Relaxed structures: Sr2BiF2

Films of Sr2BiF2 with (101) faces were cut to different thicknesses. Each has the bulk's composition, and bare surfaces. Indices refer to the conventional cell of the ordered crystal (I4/mmm). The in-plane lattice was held at the bulk's, and all atoms relaxed.

Sr2BiF2 (I4/mmm), relaxed in r2SCAN+SOC:
{"group": "I4/mmm", "cell": {"a": 4.087, "c": 14.24}, "sites": [["Bi", "2a", 0, 0, 0], ["F", "4d", 0, 0.5, 0.25], ["Sr", "4e", 0, 0, 0.3481]]}

The (101) surface of Sr2BiF2 (I4/mmm), 3.9 Å film, relaxed in r2SCAN:
5
Lattice="7.7466 -0.008 0 -1.0644 3.927 0 0 0 15.6968" pbc="T T F"
F 4.188 3.243 6.76
Sr 5.91 1.602 6.957
Bi 1.06 0.287 7.848
Sr 2.892 2.892 8.74
F 4.615 1.251 8.936

The (101) surface of Sr2BiF2 (I4/mmm), 3.9 Å film, relaxed in PBEsol:
5
Lattice="7.6984 0.0005 0 -1.0535 3.8868 0 0 0 15.6968" pbc="T T F"
F 4.166 3.215 6.76
Sr 5.877 1.593 6.972
Bi 1.054 0.286 7.848
Sr 2.875 2.866 8.725
F 4.587 1.243 8.937

The (101) surface of Sr2BiF2 (I4/mmm), 3.9 Å film, relaxed in r2SCAN+SOC:
5
Lattice="7.6842 -0.0342 0 -1.0691 3.9442 0 0 0 15.6968" pbc="T T F"
F 4.146 3.241 6.762
Sr 5.864 1.59 6.957
Bi 1.051 0.285 7.848
Sr 2.852 2.89 8.74
F 4.57 1.239 8.935

The (101) surface of Sr2BiF2 (I4/mmm), 7.8 Å film, relaxed in r2SCAN:
10
Lattice="7.7466 -0.008 0 -1.0644 3.927 0 0 0 19.5734" pbc="T T F"
Sr 6.126 1.661 6.737
F 4.395 3.299 6.685
Bi 1.205 0.327 8.119
F 5.05 1.369 8.807
Sr 3.182 2.97 8.901
Sr 6.68 1.811 10.672
F 4.813 3.412 10.767
Bi 1.975 0.535 11.455
Sr 3.736 3.12 12.837
F 5.468 1.482 12.888

The (101) surface of Sr2BiF2 (I4/mmm), 7.8 Å film, relaxed in PBEsol:
10
Lattice="7.6984 0.0005 0 -1.0535 3.8868 0 0 0 19.5734" pbc="T T F"
F 4.383 3.274 6.687
Sr 6.107 1.655 6.755
Bi 1.192 0.323 8.168
F 5.027 1.362 8.804
Sr 3.175 2.947 8.901
Sr 6.631 1.797 10.673
F 4.78 3.382 10.77
Bi 1.969 0.534 11.405
Sr 3.7 3.089 12.819
F 5.423 1.47 12.886

The (101) surface of Sr2BiF2 (I4/mmm), 7.8 Å film, relaxed in r2SCAN+SOC:
10
Lattice="7.6842 -0.0342 0 -1.0691 3.9442 0 0 0 19.5734" pbc="T T F"
Sr 5.811 1.575 6.692
F 4.12 3.234 6.757
Bi 1.118 0.303 7.717
F 4.904 1.329 8.855
Sr 3.019 2.935 9.02
Sr 6.748 1.829 10.553
F 4.862 3.435 10.719
Bi 2.033 0.551 11.856
F 5.646 1.53 12.816
Sr 3.956 3.189 12.881

The (101) surface of Sr2BiF2 (I4/mmm), 11.6 Å film, relaxed in r2SCAN:
15
Lattice="7.7466 -0.008 0 -1.0644 3.927 0 0 0 23.45" pbc="T T F"
F 4.643 3.366 6.626
Sr 6.385 1.731 6.72
Bi 1.353 0.367 8.258
F 5.178 1.403 8.716
Sr 3.346 3.015 8.847
Sr 6.851 1.857 10.509
F 4.947 3.449 10.688
Bi 2.12 0.575 11.725
F 5.975 1.62 12.762
Sr 4.071 3.211 12.941
Sr -0.17 2.062 14.603
F 5.745 3.665 14.734
Bi 2.887 0.783 15.192
Sr 4.537 3.338 16.73
F 6.279 1.702 16.824

The (101) surface of Sr2BiF2 (I4/mmm), 11.6 Å film, relaxed in PBEsol:
15
Lattice="7.6984 0.0005 0 -1.0535 3.8868 0 0 0 23.45" pbc="T T F"
F 4.639 3.344 6.638
Sr 6.369 1.726 6.747
Bi 1.35 0.366 8.312
F 5.155 1.397 8.721
Sr 3.34 2.991 8.858
Sr 6.809 1.846 10.52
F 4.915 3.418 10.692
Bi 2.108 0.571 11.725
F 5.945 1.611 12.758
Sr 4.051 3.184 12.93
Sr -0.178 2.038 14.592
F 5.705 3.632 14.729
Bi 2.866 0.777 15.138
Sr 4.491 3.304 16.703
F 6.221 1.686 16.812

The (101) surface of Sr2BiF2 (I4/mmm), 11.6 Å film, relaxed in r2SCAN+SOC:
15
Lattice="7.6842 -0.0342 0 -1.0691 3.9442 0 0 0 23.45" pbc="T T F"
Sr 6.131 1.662 6.691
F 4.411 3.313 6.658
Bi 1.247 0.338 8.082
F 5.031 1.364 8.751
Sr 3.196 2.983 8.916
Sr 6.772 1.836 10.473
F 4.881 3.44 10.699
Bi 2.101 0.57 11.725
F 5.936 1.609 12.751
Sr 4.045 3.214 12.977
Sr -0.063 2.1 14.534
F 5.786 3.685 14.699
Bi 2.955 0.801 15.368
F 6.406 1.736 16.792
Sr 4.686 3.387 16.759

The (101) surface of Sr2BiF2 (I4/mmm), 15.5 Å film, relaxed in r2SCAN:
20
Lattice="7.7466 -0.008 0 -1.0644 3.927 0 0 0 27.3266" pbc="T T F"
Sr 6.232 1.689 6.666
F 4.5 3.328 6.661
Bi 1.338 0.363 7.969
F 5.155 1.397 8.752
Sr 3.314 3.006 8.912
Sr 6.972 1.89 10.411
F 5.049 3.476 10.665
Bi 2.244 0.608 12.022
F 6.066 1.644 12.662
Sr 4.236 3.256 12.958
Sr 0 2.108 14.369
F 5.917 3.712 14.665
Bi 3.056 0.828 15.305
F 6.933 1.879 16.661
Sr 5.011 3.466 16.916
Sr 0.922 2.358 18.414
F 0.146 0.039 18.574
Bi 3.963 1.074 19.358
F -0.264 2.036 20.666
Sr 5.75 3.666 20.661

The (101) surface of Sr2BiF2 (I4/mmm), 15.5 Å film, relaxed in PBEsol:
20
Lattice="7.6984 0.0005 0 -1.0535 3.8868 0 0 0 27.3266" pbc="T T F"
Sr 6.204 1.682 6.73
F 4.488 3.303 6.698
Bi 1.324 0.359 8.073
F 5.118 1.387 8.786
Sr 3.295 2.979 8.97
Sr 6.909 1.873 10.455
F 5.002 3.442 10.704
Bi 2.222 0.602 11.98
F 6.016 1.631 12.685
Sr 4.193 3.223 12.982
Sr 0.022 2.092 14.344
F 5.898 3.685 14.642
Bi 3.046 0.826 15.347
F 6.912 1.873 16.622
Sr 5.004 3.443 16.871
Sr 0.92 2.336 18.357
F 0.151 0.041 18.54
Bi 3.945 1.069 19.253
F -0.272 2.012 20.628
Sr 5.71 3.634 20.597

The (101) surface of Sr2BiF2 (I4/mmm), 15.5 Å film, relaxed in r2SCAN+SOC:
20
Lattice="7.6842 -0.0342 0 -1.0691 3.9442 0 0 0 27.3266" pbc="T T F"
Sr 5.912 1.602 6.632
F 4.213 3.259 6.687
Bi 1.16 0.315 7.814
F 4.939 1.339 8.768
Sr 3.096 2.956 8.982
Sr 6.778 1.837 10.384
F 4.895 3.444 10.683
Bi 2.149 0.583 11.817
F 5.961 1.616 12.682
Sr 4.125 3.235 13.01
Sr 0.059 2.133 14.316
F 5.906 3.718 14.644
Bi 3.104 0.841 15.509
F 6.973 1.89 16.643
Sr 5.09 3.497 16.942
Sr 1.087 2.412 18.344
F 0.314 0.085 18.559
Bi 4.092 1.109 19.513
F -0.029 2.109 20.639
Sr 5.956 3.731 20.695
